Relaxed structures: amorphous Si72Y28 oxynitride with 35% N

A learned potential made each cell by melting and quenching, and DFT then relaxed it at 0 K.

A cell of the glass, with its volume free (N21O39Si27Y11), relaxed in r2SCAN+rVV10:
98
Lattice="10.645 0 0 0 10.645 0 0 0 10.645" pbc="T T T"
O 0.269 6.083 0.15
Si 0.817 1.658 0.242
O 7.969 5.659 0.155
O 1.579 8.384 0.18
Y 9.499 4.241 0.384
N 5.348 4.603 0.495
O 6.163 7.33 0.573
O 9.642 8.351 0.847
O 2.33 1.649 0.879
Si 0.375 7.509 0.883
N 10.332 1.794 1.508
O 7.044 1.297 1.559
N 3.981 8.69 1.555
Si 5.52 8.075 1.839
Y 9.209 10.309 1.856
Si 4.88 4.23 2.08
O 6.824 9.008 2.236
N 4.547 2.461 2.312
Si 2.897 1.941 2.386
O 0.881 7.458 2.457
Si 5.94 1.454 2.756
Si 0.025 2.618 2.94
N 3.656 5.194 2.935
O 9.626 3.93 2.991
O 5.591 6.942 2.979
N 1.723 3.11 3.056
O 6.097 4.332 3.151
Y 2.573 9.223 3.208
O 0.242 9.89 3.446
O 5.573 0.06 3.518
O 2.754 0.749 3.465
O 7.038 2.17 3.805
Si 6.812 9.548 3.821
O 8.204 10.419 3.767
Si 2.431 4.474 3.882
O 9.473 6.288 3.88
Si 4.405 6.465 3.93
Si 0.36 6.821 3.876
O 1.281 5.566 4.118
O 10.369 1.832 4.335
Si 9.155 4.75 4.425
Si 6.442 3.552 4.533
N 3.538 7.762 4.626
O 0.701 7.957 4.985
N 6.781 8.431 5.034
Si 0.291 9.552 5.03
N 7.697 4.404 5.189
O 5.031 5.635 5.249
Y 8.441 1.237 5.332
Y 1.719 2.004 5.351
N 2.923 3.914 5.41
O 5.449 2.659 5.558
O 10.193 4.287 5.633
O 1.384 10.497 5.773
O 9.639 9.551 6.043
N 6.615 0.228 6.347
Si 3.917 4.906 6.325
Si 3.556 7.806 6.338
Si 6.542 9.165 6.53
Y 6.89 6.18 6.694
N 9.279 6.573 6.745
Si 5.654 1.517 6.797
O 3.102 6.259 6.87
Si 9.907 5.053 7.094
N 5.109 8.145 7.074
Si 9.307 8.185 7.112
O 2.427 8.6 7.208
O 9.038 1.793 7.425
O 4.973 4.528 7.457
O 1.383 2.149 7.565
N 7.802 8.708 7.676
N 4.367 0.993 7.816
O 6.578 2.535 7.789
O 8.583 4.35 7.906
N 0.615 4.891 8.045
Y 2.184 0.011 8.06
Si 8.107 2.836 8.291
O 10.372 8.542 8.355
Y 9.46 0.016 8.635
Si 1.371 3.485 8.551
Y 1.626 6.891 8.639
Si 5.096 7.725 8.776
N 6.296 6.49 8.943
O 2.835 3.792 9.097
Si 4.827 0.023 9.235
Y 4.834 3.32 9.254
O 5.744 9.249 9.322
N 3.651 7.415 9.577
O 0.605 0.45 9.825
N 3.364 10.187 9.863
O 5.729 1.161 10.048
N 8.099 2.602 9.958
O 0.553 3.026 9.975
Y 7.882 8.169 9.96
N 8.192 10.438 10.369
Si 6.358 5.818 10.538
Si 7.313 1.212 10.584
Si 3.246 8.677 10.643

A cell of the glass, with its volume free (N21O39Si27Y11), relaxed in r2SCAN+rVV10:
98
Lattice="10.7921 0 0 0 10.7921 0 0 0 10.7921" pbc="T T T"
O 1.043 8.449 0.019
Si 6.797 5.67 0.117
O 7.457 4.232 0.53
Si 6.502 9.74 0.46
N 9.914 10.12 0.609
N 4.953 9.002 0.748
Si 8.781 8.913 0.86
O 3.429 2.158 1.041
Y 3.205 0.134 1.113
Si 2.045 7.744 1.052
N 3.103 4.689 1.233
O 6.619 6.633 1.388
Y 9.82 1.379 1.597
O 9.293 7.499 1.571
N 7.504 9.636 1.844
O 1.466 6.565 1.96
Si 7.447 3.732 2.1
O 1.447 0.589 2.32
Si 4.452 8.27 2.251
N 2.78 8.819 2.272
N 8.036 2.257 2.515
Si 2.7 5.62 2.574
O 4.163 6.665 2.554
O 5.92 3.937 2.731
O 0.53 2.89 2.777
O 8.263 5.06 2.824
Y 3.881 2.943 2.93
Si 8.994 6.584 2.934
O 4.521 0.643 3.041
Si 7.294 8.971 3.4
Y 6.117 6.005 3.457
N 5.484 8.847 3.518
Si 0.98 1.489 3.591
N 2.553 4.649 3.9
O 10.253 6.275 3.876
N 7.844 7.435 3.893
N 10.192 0.917 3.991
Si 2.118 8.791 3.988
O 0.515 9.186 4.01
O 8.443 9.866 4.246
Si 4.765 10.325 4.197
Y 7.986 1.501 4.538
Y 0.191 4.323 4.485
O 2.443 7.341 4.526
Si 10.111 10.171 4.613
N 2.04 1.719 4.878
N 3.166 9.894 4.91
O 5.294 5.166 5.343
N 5.943 10.682 5.368
O 8.899 3.196 5.605
O 5.849 2.48 5.782
Y 3.036 5.731 5.842
Si 2.625 0.511 5.864
Y 9.117 7.675 6.023
N 9.987 9.894 6.252
Si 5.686 4.017 6.394
O 1.157 4.758 6.435
Si 5.476 1.011 6.53
N 9.397 5.58 6.75
O 0.452 7.313 6.82
Si 8.638 4.124 6.929
N 3.907 0.626 6.989
Y 4.767 9.003 7.109
O 7.028 4.312 7.193
O 1.578 0.061 7.293
O 4.34 3.938 7.305
Si 0.178 5.742 7.33
O 3.435 7.394 7.263
O 7.455 8.073 7.498
Si 10.694 10.529 7.571
O 6.41 0.808 7.886
O 10.056 1.048 8.248
O 9.229 3.468 8.286
Y 1.683 7.733 8.57
Si 2.668 0.399 8.765
Si 4.019 3.216 8.755
O 0.03 9.424 8.804
N 2.871 2.062 8.934
O 0.717 5.8 8.854
Si 7.191 7.796 9.063
O 5.508 7.974 9.087
N 3.515 9.641 9.064
Si 9.444 2.2 9.218
Si 6.458 1.438 9.41
O 5.482 2.732 9.356
O 3.212 4.475 9.482
O 7.591 6.324 9.63
O 7.998 1.706 9.797
Si 4.258 8.464 10.039
N 1.587 0.317 10.189
O 5.309 5.414 10.325
N 7.662 8.894 10.281
Si 0.406 9.949 10.38
O 5.973 0.352 10.55
O 10.365 2.517 10.506
N 3.218 7.157 10.604
Y 1.795 2.996 10.726
Si 3.754 5.452 10.702

A cell of the glass, with its volume free (N22O40Si29Y10), relaxed in r2SCAN+rVV10:
101
Lattice="10.8658 0 0 0 10.8658 0 0 0 10.8658" pbc="T T T"
O 8.594 4.362 0.073
O 1.031 0.533 0.172
O 9.422 10.463 0.204
O 6.641 7.974 0.266
Si 2.076 1.872 0.359
O 9.732 2.051 0.416
O 0.252 4.386 0.671
O 4.138 5.909 0.782
Si 10.435 0.607 0.946
Y 8.702 8.521 0.866
Si 9.743 3.6 1.03
Y 5.189 9.536 0.98
O 6.808 0.424 1.147
O 5.309 2.531 1.368
Si 1.32 8.371 1.39
N 1.993 2.385 1.871
O 1.984 6.948 1.899
O 2.283 9.549 1.962
Si 3.539 6.615 2.133
N 10.653 8.536 2.117
Si 6.029 1.359 2.25
O 4.556 7.915 2.175
O 10.478 0.479 2.536
N 9.374 3.535 2.633
N 8.804 6.505 2.55
O 7.18 8.889 2.618
O 4.922 0.172 2.785
Y 6.183 6.689 3.008
Si 8.836 4.964 3.253
Si 9.999 7.555 3.282
Si 2.189 2.235 3.489
N 4.093 5.805 3.492
N 6.742 1.904 3.71
O 7.254 4.636 3.813
Y 1.497 9.704 4.034
O 2.81 0.734 4.095
Y 9.814 1.741 4.126
O 3.344 3.23 4.051
Si 7.528 8.974 4.183
O 0.495 7.301 4.259
Si 4.208 10.761 4.289
O 0.871 2.316 4.409
Si 3.225 4.782 4.476
O 1.605 5.036 4.512
O 9.74 5.315 4.636
N 9.089 8.26 4.571
N 3.652 9.221 4.814
Si 6.856 3.348 4.919
N 8.084 10.455 4.874
Si 6.93 0.818 5.082
Si 0.413 5.891 5.073
N 6.411 8.006 5.051
N 5.504 10.786 5.46
O 5.39 3.098 5.609
Si 5.104 8.976 5.698
Si 9.371 9.603 5.666
N 10.789 10.468 5.745
N 7.827 2.128 5.838
O 3.645 4.896 6.069
O 7.293 4.649 6.162
Y 8.483 6.556 6.17
O 9.874 3.465 6.582
N 0.062 6.038 6.72
Si 4.43 3.679 6.788
O 8.832 8.729 7.05
Si 8.835 2.35 7.225
O 1.426 3.646 7.327
O 5.036 8.397 7.31
Si 0.083 0.157 7.434
Si 0.054 4.451 7.359
O 3.618 2.552 7.599
N 1.582 0.818 7.848
Si 6.983 4.439 7.769
N 9.494 0.989 7.892
O 5.411 4.342 7.907
Si 2.07 2.382 8.147
O 2.451 8.208 8.106
N 8.024 3.245 8.486
N 7.793 5.771 8.492
Si 3.962 8.033 8.543
N 0.006 9.611 8.461
Si 9.263 9.228 8.654
Y 0.648 7.187 8.865
N 10.484 4.724 9.016
O 4.522 6.583 9.14
Y 6.76 7.747 9.111
O 7.78 9.819 9.104
Si 8.801 4.603 9.342
Y 2.071 10.14 9.462
O 9.231 7.829 9.561
O 5.939 1.778 9.727
O 4.285 9.13 9.729
N 1.678 2.818 9.816
N 2.095 5.593 9.764
Y 7.923 1.051 9.934
Si 1.008 4.36 10.09
O 4.309 3.892 10.189
Si 3.717 5.427 10.164
O 1.234 8.397 10.645
O 3.554 1.256 10.681
Si 4.818 2.41 10.652

A cell of the glass, with its volume free (N21O39Si27Y11), relaxed in r2SCAN+rVV10:
98
Lattice="10.8404 0 0 0 10.8404 0 0 0 10.8404" pbc="T T T"
Y 3.415 1.259 0.017
O 5.381 0.016 0.245
N 6.32 5.787 0.308
O 5.743 8.086 0.274
Y 2.544 4.608 0.62
N 9.871 1.913 0.729
Si 8.172 2.144 0.682
Si 9.652 8.344 0.731
Si 0.082 0.48 0.757
Si 6.01 4.179 0.8
O 0.027 7.094 0.791
Y 9.439 5.153 1.076
N 7.64 3.679 1.236
N 8.385 7.412 1.18
Si 6.798 7.146 1.284
N 10.151 9.822 1.416
O 3.197 2.748 1.69
O 0.631 4.034 1.677
O 7.558 1.113 1.807
Y 4.718 9.322 1.816
O 3.192 10.832 1.802
Si 10.775 2.574 2.108
N 0.855 1.132 2.229
N 5.038 4.524 2.179
O 3.26 7.342 2.392
O 6.161 7.378 2.795
Si 2.048 0.173 2.949
Si 4.232 3.205 2.91
Si 6.647 0.953 3.128
Si 10.521 9.541 3.106
O 6.345 10.221 3.121
O 8.876 5.582 3.248
O 9.759 2.965 3.27
N 1.38 9.398 3.319
N 5.471 2.107 3.452
O 9.731 8.175 3.526
Si 2.65 8.217 3.644
Y 7.813 3.641 3.657
Y 4.598 5.975 3.878
N 4.035 9.244 4.011
O 9.939 10.719 4.072
Si 9.461 6.721 4.21
N 3.526 3.919 4.345
O 2.665 0.703 4.381
O 7.703 1.297 4.425
Y 6.615 8.745 4.666
O 10.747 6.282 5.037
N 2.584 7.051 4.953
Si 8.853 0.356 5.162
Si 3.592 10.422 5.173
O 6.44 4.421 5.302
Y 1.449 4.667 5.256
O 8.188 7.041 5.254
O 0.427 2.889 5.641
Y 4.917 2.647 5.655
O 8.146 9.912 5.809
N 5.222 7.573 6.003
O 8.683 3.518 6.09
N 4.665 0.435 6.187
Si 3.545 7.812 6.168
O 2.88 9.376 6.254
O 9.481 1.106 6.481
Si 10.037 2.67 6.614
Si 7.279 4.17 6.721
Si 8.291 6.962 6.904
Y 0.918 7.57 6.878
O 0.944 5.131 7.364
O 7.795 5.541 7.413
O 9.681 7.517 7.408
O 7.314 8.152 7.436
N 6.263 3.221 7.627
Si 5.693 7.948 7.594
N 3.128 7.247 7.664
Si 4.495 10.828 7.798
N 0.606 9.607 7.975
Y 9.233 9.695 8.074
O 10.379 3.043 8.155
O 5.115 9.364 8.162
O 3.077 0.312 8.568
Si 0.411 4.348 8.73
O 5.63 6.796 8.71
O 5.513 0.957 8.769
Si 1.684 10.213 9.087
Si 6.123 2.638 9.19
Si 2.777 7.535 9.228
O 1.244 7.018 9.26
O 7.629 9.994 9.582
O 1.694 3.898 9.679
N 10.172 5.295 9.72
O 2.714 9.03 9.844
O 9.782 8.276 9.897
Si 6.588 0.252 10.015
N 7.392 1.783 10.038
Si 10.673 6.852 9.964
O 3.632 6.566 10.327
Si 5.285 6.731 10.252
N 1.217 0.357 10.383
N 5.131 3.31 10.411

A cell of the glass, with its volume free (N21O41Si28Y11), relaxed in r2SCAN+rVV10:
101
Lattice="10.8473 0 0 0 10.8473 0 0 0 10.8473" pbc="T T T"
Si 0.233 8.253 0.068
N 3.703 10.762 0.353
O 5.386 5.793 0.508
Y 3.452 6.984 0.734
N 5.553 8.608 0.685
O 0.399 0.635 0.799
Si 7.094 9.206 1.028
N 9.721 5.31 1.451
Si 8.297 6.303 1.537
O 7.265 10.672 1.598
O 2.662 4.635 1.711
N 8.216 8.015 1.664
N 0.047 8.512 1.777
O 5.542 3.475 1.927
Si 5.748 5.039 1.902
Si 3.362 0.294 1.967
N 0.457 3.109 1.959
Si 0.735 1.388 2.148
O 8.636 2.83 2.223
N 2.474 1.74 2.302
Si 9.823 3.878 2.465
O 2.258 10.068 2.495
Y 6.861 1.768 2.552
Si 2.091 3.395 2.609
N 7.225 5.664 2.651
O 2.471 7.448 2.727
Si 9.458 8.457 2.69
Si 1.462 8.72 2.755
O 4.579 0.149 3.069
O 4.97 6.11 3.086
O 0.075 0.779 3.545
O 9.635 7.162 3.724
N 9.028 9.733 3.769
Si 6.44 6.646 3.876
O 6.613 8.288 3.877
N 9.953 4.271 4.127
N 1.957 3.86 4.211
Y 3.201 5.877 4.34
N 0.73 8.962 4.325
O 6.635 3.142 4.374
Si 10.485 10.351 4.447
Si 7.46 9.594 4.509
N 6.679 0.227 4.635
Si 5 0.19 4.654
O 0.994 6.202 4.822
Si 10.813 7.479 4.816
Si 0.555 4.533 4.879
O 4.517 1.723 5.137
Y 8.161 4.307 5.413
N 6.667 6.012 5.426
Si 5.45 3.08 5.455
O 4.279 4.192 5.471
O 1.668 0.759 5.817
O 4.247 7.054 5.873
O 4.539 10.122 5.925
Y 2.555 2.694 6.095
O 7.804 9.144 6.059
N 10.254 7.613 6.349
N 10.159 10.489 6.303
O 0.73 4.223 6.47
Si 5.601 6.492 6.642
Si 9.239 8.857 6.732
N 6.231 2.883 6.952
Si 0.989 10.776 6.967
O 8.987 5.095 7.332
Y 5.991 0.508 7.428
O 9.238 2.546 7.399
Y 3.757 8.632 7.45
O 5.944 7.757 7.617
Si 9.591 0.979 7.685
O 2.5 6.436 7.682
O 3.726 1.358 7.812
Y 0.21 6.103 7.813
O 1.794 9.687 7.818
O 2.944 3.788 8.103
N 5.172 5.358 8.058
O 0.333 0.921 8.193
Si 5.993 3.795 8.348
O 8.939 8.5 8.273
Si 8.972 3.88 8.411
Si 3.427 5.36 8.454
N 8.402 0.256 8.561
Si 3.589 2.457 8.957
O 5.228 10.172 9.004
O 7.465 3.874 9.066
O 5.046 2.99 9.448
Si 8.831 9.689 9.38
N 10.161 4.248 9.565
Y 6.279 7.175 9.721
O 4.04 8.142 9.669
O 2.42 2.193 10.028
O 2.955 5.421 10.011
N 10.767 6.786 10.118
O 10.296 9.54 10.129
Y 1.626 10.791 10.081
O 7.635 9.114 10.28
Si 4.648 9.583 10.442
Si 9.719 5.56 10.582
Y 1.406 3.96 10.73
O 8.093 6.098 10.683
O 1.801 8.614 10.784

A cell of the glass, with its volume free (N21O39Si27Y11), relaxed in r2SCAN+rVV10:
98
Lattice="10.677 0 0 0 10.677 0 0 0 10.677" pbc="T T T"
O 0.827 7.449 0.161
N 10.462 4.881 0.602
Y 9.527 8.339 0.62
Si 5.965 9.084 0.821
Y 5.936 4.482 0.932
N 2.417 9.532 0.944
N 5.746 0.061 1.031
O 8.116 3.689 1.003
Y 2.036 5.412 0.967
Y 1.408 0.972 1.275
O 2.368 3.082 1.441
Si 9.045 1.123 1.45
N 7.345 8.313 1.482
O 4.752 8.268 1.598
Si 9.693 3.805 1.651
O 9.929 10.374 1.653
N 10.267 2.239 2.003
O 5.289 2.497 2.074
O 4.144 4.651 2.146
Si 3.272 8.691 2.131
Si 6.183 0.988 2.413
Si 3.641 2.971 2.465
O 6.876 5.679 2.529
O 2.543 7.233 2.461
N 7.84 1.12 2.617
O 3.152 1.231 2.747
Si 7.102 7.39 2.861
O 9.413 4.426 3.154
O 1.347 5.222 3.238
O 8.636 6.924 3.427
Si 8.182 5.343 3.639
N 3.307 9.385 3.742
Si 3.888 0.358 3.909
N 5.529 0.586 3.938
Si 1.997 6.537 3.895
Y 9.475 0.311 4.041
O 3.34 3.309 4.072
O 6.076 7.596 4.093
O 0.906 10.501 4.309
Y 4.954 4.818 4.369
Y 1.071 3.391 4.455
N 0.944 7.759 4.594
Si 1.844 9.274 4.708
O 3.376 6.365 4.775
N 7.304 4.775 4.874
O 8.915 8.762 5.098
O 3.457 0.888 5.431
O 10.094 2.092 5.379
Si 10.227 7.889 5.657
Y 4.665 7.985 5.74
N 8.146 0.353 5.941
O 1.133 4.853 5.918
Y 5.903 1.245 6.084
Si 7.815 9.38 6.219
N 2.68 9.212 6.316
N 5.442 3.721 6.446
Si 7.073 4.227 6.412
Si 9.04 1.67 6.547
N 9.79 6.516 6.589
N 6.109 9.499 6.604
Si 3.052 0.165 6.849
O 7.884 2.813 6.764
O 0.105 8.955 6.803
Si 0.605 5.752 7.11
O 1.585 0.532 7.36
O 1.686 6.949 7.425
O 7.42 5.454 7.505
Si 1.543 8.557 7.467
N 7.956 8.285 7.636
O 4.352 0.415 7.755
O 1.511 2.959 7.798
Si 8.508 6.679 7.768
O 4.676 6.986 7.808
N 9.756 1.212 8.024
Si 0.743 1.566 8.298
Si 6.607 9.174 8.276
Y 4.794 4.387 8.473
O 0.314 5.113 8.545
O 7.23 0.031 8.71
O 1.798 9.129 8.948
Si 8.839 0.341 9.215
O 3.798 2.518 9.188
O 8.955 3.815 9.241
Si 2.259 3.033 9.32
O 8.997 6.463 9.369
Si 4.754 7.269 9.411
O 2.635 4.574 9.702
Si 9.891 5.062 9.712
N 5.719 8.708 9.694
O 9.461 9.633 9.677
Y 5.271 1.076 9.758
N 6.325 3.09 9.76
N 1.252 1.758 9.903
O 5.406 5.928 10.068
O 3.285 7.354 10.143
Si 7.936 2.959 10.154
Si 2.047 8.427 10.401
N 8.561 1.4 10.505
